Relaxed structures: Fm-3m LiF(100) on P-3m1 CaZn2P2(10-11)

8 cells of LiF(100) on 2 of CaZn2P2(10-11), with [001] along [1-210]; the film is strained by +0.9% and −3.9% in the plane and +1.3% along its normal. The learned potential PET-MAD placed the film on the substrate, for up to three pairs of terminations. DFT then relaxed up to 6 Å on each side of the interface, with the rest of the substrate held and the rest of the film rigid, and the same atoms of each slab alone.

The interface (16 Ca, 72 F, 72 Li, 32 P and 32 Zn atoms), relaxed in r2SCAN+rVV10:
224
Lattice="4.0037 0 0 0 15.2485 0 0 0 56" pbc="T T F"
Zn 2.001 0.919 7.364
Zn 4.003 8.544 7.364
P 4.003 2.108 7.527
P 2.001 9.732 7.527
Ca 1.998 4.2 7.801
Ca 3.999 11.824 7.801
P 3.999 6.285 7.947
P 1.997 13.909 7.947
Zn 1.999 7.332 8.815
Zn 4.001 14.956 8.815
Zn 0.001 2.478 9.939
Zn 2.002 10.103 9.939
P 2.001 3.659 10.654
P 4.002 11.283 10.654
Ca 4.002 5.782 10.881
Ca 2 13.406 10.881
P 4.001 0.269 11.133
P 1.999 7.893 11.133
Zn 2.002 1.433 11.799
Zn 0 9.057 11.799
Zn 2.002 4.094 13.035
Zn 0 11.719 13.035
P 0 5.247 13.744
P 2.002 12.872 13.744
Ca 2.002 7.364 13.961
Ca 0 14.988 13.961
P 2.002 1.857 14.178
P 0 9.481 14.178
Zn 0 3.01 14.887
Zn 2.002 10.634 14.887
Zn 0 5.671 16.123
Zn 2.002 13.295 16.123
P 2.002 6.824 16.832
P 0 14.449 16.832
Ca 2.002 1.317 17.049
Ca 0 8.941 17.049
P 0 3.433 17.266
P 2.002 11.058 17.266
Zn 2.002 4.587 17.975
Zn 0 12.211 17.975
Zn 2.002 7.248 19.211
Zn 0 14.872 19.211
P 2.002 0.777 19.92
P 0 8.401 19.92
Ca 0 2.894 20.137
Ca 2.002 10.518 20.137
P 2.002 5.01 20.354
P 0 12.635 20.354
Zn 0 6.163 21.063
Zn 2.002 13.788 21.063
Zn 2.002 1.201 22.299
Zn 0 8.825 22.299
P 0 2.354 23.008
P 2.002 9.978 23.008
Ca 2.002 4.471 23.225
Ca 0 12.095 23.225
P 0 6.587 23.442
P 2.002 14.211 23.442
Zn 0 0.116 24.151
Zn 2.002 7.74 24.151
Zn 4.002 2.745 25.398
Zn 2.001 10.381 25.38
P 2.001 3.904 26.079
P 4.002 11.524 26.063
Ca 4.002 6.007 26.319
Ca 2 13.688 26.298
P 2.001 8.132 26.528
P 4.002 0.524 26.567
Zn 4.003 9.285 27.231
Zn 2 1.673 27.281
Zn 4.002 12.158 28.338
Zn 2 4.434 28.414
P 1.999 13.125 29.231
P 4.002 5.482 29.3
Ca 2.001 7.599 29.384
P 4.003 9.656 29.626
Ca 3.999 15.188 29.58
P 1.998 2.052 29.668
Zn 2.001 10.847 29.674
Zn 4 3.232 29.947
F 3.991 14.674 31.95
Li 1.989 14.574 32.432
Li 1.988 3.13 32.548
F 3.99 3.142 32.507
Li 3.987 5.098 32.495
Li 3.988 8.886 32.528
Li 3.989 12.655 32.508
F 1.988 5.051 32.604
F 3.988 6.98 32.627
F 1.987 8.835 32.568
F 1.987 12.702 32.643
F 1.988 1.193 32.705
Li 3.988 1.254 32.657
Li 1.986 10.752 32.715
F 3.988 10.795 32.684
Li 1.983 6.933 32.758
Li 1.987 1.222 34.606
F 3.989 1.195 34.596
F 1.987 3.124 34.606
Li 3.989 3.15 34.584
Li 1.987 5.025 34.586
F 3.989 5.036 34.606
F 1.986 6.945 34.649
Li 3.988 6.95 34.611
Li 1.986 8.854 34.613
F 3.988 8.86 34.631
F 1.986 10.77 34.646
Li 3.988 10.773 34.615
Li 1.987 12.682 34.584
F 3.989 12.725 34.597
F 1.987 14.572 34.611
Li 3.99 14.572 34.764
F 1.987 1.217 36.625
Li 3.989 1.24 36.639
Li 1.987 3.134 36.609
F 3.988 3.122 36.611
F 1.986 5.028 36.626
Li 3.989 5.037 36.607
Li 1.986 6.936 36.63
F 3.988 6.938 36.632
F 1.986 8.849 36.629
Li 3.988 8.845 36.612
Li 1.986 10.751 36.623
F 3.988 10.764 36.628
Li 3.988 12.649 36.632
F 1.986 12.669 36.628
Li 1.987 14.564 36.643
F 3.988 14.571 36.65
Li 1.986 1.215 38.635
F 3.988 1.215 38.635
F 1.986 3.121 38.635
Li 3.988 3.121 38.635
Li 1.986 5.027 38.635
F 3.988 5.027 38.635
F 1.986 6.933 38.635
Li 3.988 6.933 38.635
Li 1.986 8.839 38.635
F 3.988 8.839 38.635
F 1.986 10.745 38.635
Li 3.988 10.745 38.635
Li 1.986 12.652 38.635
F 3.988 12.652 38.635
F 1.986 14.558 38.635
Li 3.988 14.558 38.635
F 1.986 1.215 40.644
Li 3.988 1.215 40.644
Li 1.986 3.121 40.644
F 3.988 3.121 40.644
F 1.986 5.027 40.644
Li 3.988 5.027 40.644
Li 1.986 6.933 40.644
F 3.988 6.933 40.644
F 1.986 8.839 40.644
Li 3.988 8.839 40.644
Li 1.986 10.745 40.644
F 3.988 10.745 40.644
F 1.986 12.652 40.644
Li 3.988 12.652 40.644
Li 1.986 14.558 40.644
F 3.988 14.558 40.644
Li 1.986 1.215 42.654
F 3.988 1.215 42.654
F 1.986 3.121 42.654
Li 3.988 3.121 42.654
Li 1.986 5.027 42.654
F 3.988 5.027 42.654
F 1.986 6.933 42.654
Li 3.988 6.933 42.654
Li 1.986 8.839 42.654
F 3.988 8.839 42.654
F 1.986 10.745 42.654
Li 3.988 10.745 42.654
Li 1.986 12.652 42.654
F 3.988 12.652 42.654
F 1.986 14.558 42.654
Li 3.988 14.558 42.654
F 1.986 1.215 44.664
Li 3.988 1.215 44.664
Li 1.986 3.121 44.664
F 3.988 3.121 44.664
F 1.986 5.027 44.664
Li 3.988 5.027 44.664
Li 1.986 6.933 44.664
F 3.988 6.933 44.664
F 1.986 8.839 44.664
Li 3.988 8.839 44.664
Li 1.986 10.745 44.664
F 3.988 10.745 44.664
F 1.986 12.652 44.664
Li 3.988 12.652 44.664
Li 1.986 14.558 44.664
F 3.988 14.558 44.664
Li 1.993 1.214 46.684
F 3.989 1.215 46.676
F 1.987 3.121 46.676
Li 3.995 3.121 46.684
Li 1.993 5.027 46.684
F 3.989 5.027 46.676
F 1.987 6.933 46.676
Li 3.995 6.933 46.684
Li 1.993 8.839 46.684
F 3.989 8.839 46.676
F 1.987 10.746 46.676
Li 3.995 10.745 46.684
Li 1.993 12.651 46.684
F 3.989 12.652 46.676
F 1.987 14.558 46.676
Li 3.995 14.557 46.684
Li 3.991 1.213 48.64
Li 1.99 3.119 48.64
Li 3.991 5.025 48.64
Li 1.99 6.931 48.64
Li 3.991 8.837 48.64
Li 1.99 10.743 48.64
Li 3.991 12.649 48.64
Li 1.99 14.555 48.64
F 1.989 1.216 48.722
F 3.99 3.122 48.722
F 1.989 5.028 48.722
F 3.99 6.934 48.722
F 1.989 8.84 48.722
F 3.99 10.746 48.722
F 1.989 12.652 48.722
F 3.99 14.558 48.722

The strained slab of Fm-3m LiF(100) alone (72 F and 72 Li atoms), relaxed in r2SCAN+rVV10:
144
Lattice="4.0037 0 0 0 15.2485 0 0 0 30.24" pbc="T T F"
F 1.973 1.114 7.057
Li 3.974 1.114 7.116
Li 1.973 3.02 7.114
F 3.974 3.02 7.055
F 1.972 4.926 7.055
Li 3.975 4.926 7.114
Li 1.974 6.833 7.115
F 3.974 6.833 7.056
F 1.972 8.739 7.056
Li 3.975 8.739 7.115
Li 1.972 10.644 7.115
F 3.974 10.645 7.056
F 1.972 12.55 7.056
Li 3.975 12.551 7.115
Li 1.973 14.456 7.115
F 3.974 14.456 7.055
Li 1.973 1.115 9.076
F 3.974 1.115 9.09
F 1.972 3.021 9.09
Li 3.974 3.021 9.08
Li 1.972 4.927 9.078
F 3.974 4.927 9.09
F 1.972 6.833 9.09
Li 3.974 6.833 9.078
Li 1.972 8.739 9.08
F 3.974 8.739 9.09
F 1.972 10.645 9.091
Li 3.974 10.645 9.079
Li 1.972 12.551 9.079
F 3.974 12.551 9.091
F 1.972 14.457 9.091
Li 3.974 14.457 9.081
F 1.972 1.115 11.101
Li 3.974 1.115 11.101
Li 1.971 3.021 11.101
F 3.974 3.021 11.101
F 1.972 4.927 11.101
Li 3.973 4.927 11.102
Li 1.971 6.833 11.101
F 3.974 6.833 11.101
F 1.972 8.739 11.101
Li 3.974 8.739 11.102
Li 1.972 10.645 11.101
F 3.973 10.645 11.101
F 1.972 12.552 11.101
Li 3.974 12.551 11.102
Li 1.971 14.458 11.102
F 3.974 14.458 11.101
Li 1.971 1.116 13.113
F 3.973 1.116 13.113
F 1.971 3.022 13.113
Li 3.973 3.022 13.113
Li 1.971 4.928 13.113
F 3.973 4.928 13.113
F 1.971 6.834 13.113
Li 3.973 6.834 13.113
Li 1.971 8.74 13.113
F 3.973 8.74 13.113
F 1.971 10.646 13.113
Li 3.973 10.646 13.113
Li 1.971 12.552 13.113
F 3.973 12.552 13.113
F 1.971 14.458 13.113
Li 3.973 14.458 13.113
F 1.971 1.116 15.123
Li 3.973 1.116 15.123
Li 1.971 3.022 15.123
F 3.973 3.022 15.123
F 1.971 4.928 15.123
Li 3.973 4.928 15.123
Li 1.971 6.834 15.123
F 3.973 6.834 15.123
F 1.971 8.74 15.123
Li 3.973 8.74 15.123
Li 1.971 10.646 15.123
F 3.973 10.646 15.123
F 1.971 12.552 15.123
Li 3.973 12.552 15.123
Li 1.971 14.458 15.123
F 3.973 14.458 15.123
Li 1.971 1.116 17.132
F 3.973 1.116 17.132
F 1.971 3.022 17.132
Li 3.973 3.022 17.132
Li 1.971 4.928 17.132
F 3.973 4.928 17.132
F 1.971 6.834 17.132
Li 3.973 6.834 17.132
Li 1.971 8.74 17.132
F 3.973 8.74 17.132
F 1.971 10.646 17.132
Li 3.973 10.646 17.132
Li 1.971 12.552 17.132
F 3.973 12.552 17.132
F 1.971 14.458 17.132
Li 3.973 14.458 17.132
F 1.971 1.116 19.142
Li 3.973 1.116 19.142
Li 1.971 3.022 19.142
F 3.973 3.022 19.142
F 1.971 4.928 19.142
Li 3.973 4.928 19.142
Li 1.971 6.834 19.142
F 3.973 6.834 19.142
F 1.971 8.74 19.142
Li 3.973 8.74 19.142
Li 1.971 10.646 19.142
F 3.973 10.646 19.142
F 1.971 12.552 19.142
Li 3.973 12.552 19.142
Li 1.971 14.458 19.142
F 3.973 14.458 19.142
Li 1.978 1.115 21.162
F 3.974 1.116 21.154
F 1.972 3.022 21.154
Li 3.98 3.021 21.162
Li 1.978 4.927 21.162
F 3.974 4.928 21.154
F 1.972 6.834 21.154
Li 3.98 6.833 21.162
Li 1.978 8.739 21.162
F 3.974 8.74 21.154
F 1.972 10.646 21.154
Li 3.98 10.645 21.162
Li 1.978 12.551 21.162
F 3.974 12.552 21.154
F 1.972 14.458 21.154
Li 3.98 14.457 21.162
Li 3.976 1.113 23.118
Li 1.974 3.019 23.118
Li 3.976 4.926 23.118
Li 1.974 6.832 23.118
Li 3.976 8.738 23.118
Li 1.974 10.644 23.118
Li 3.976 12.55 23.118
Li 1.974 14.456 23.118
F 1.973 1.116 23.2
F 3.975 3.022 23.2
F 1.973 4.928 23.2
F 3.975 6.834 23.2
F 1.973 8.741 23.2
F 3.975 10.646 23.2
F 1.973 12.553 23.2
F 3.975 14.459 23.2
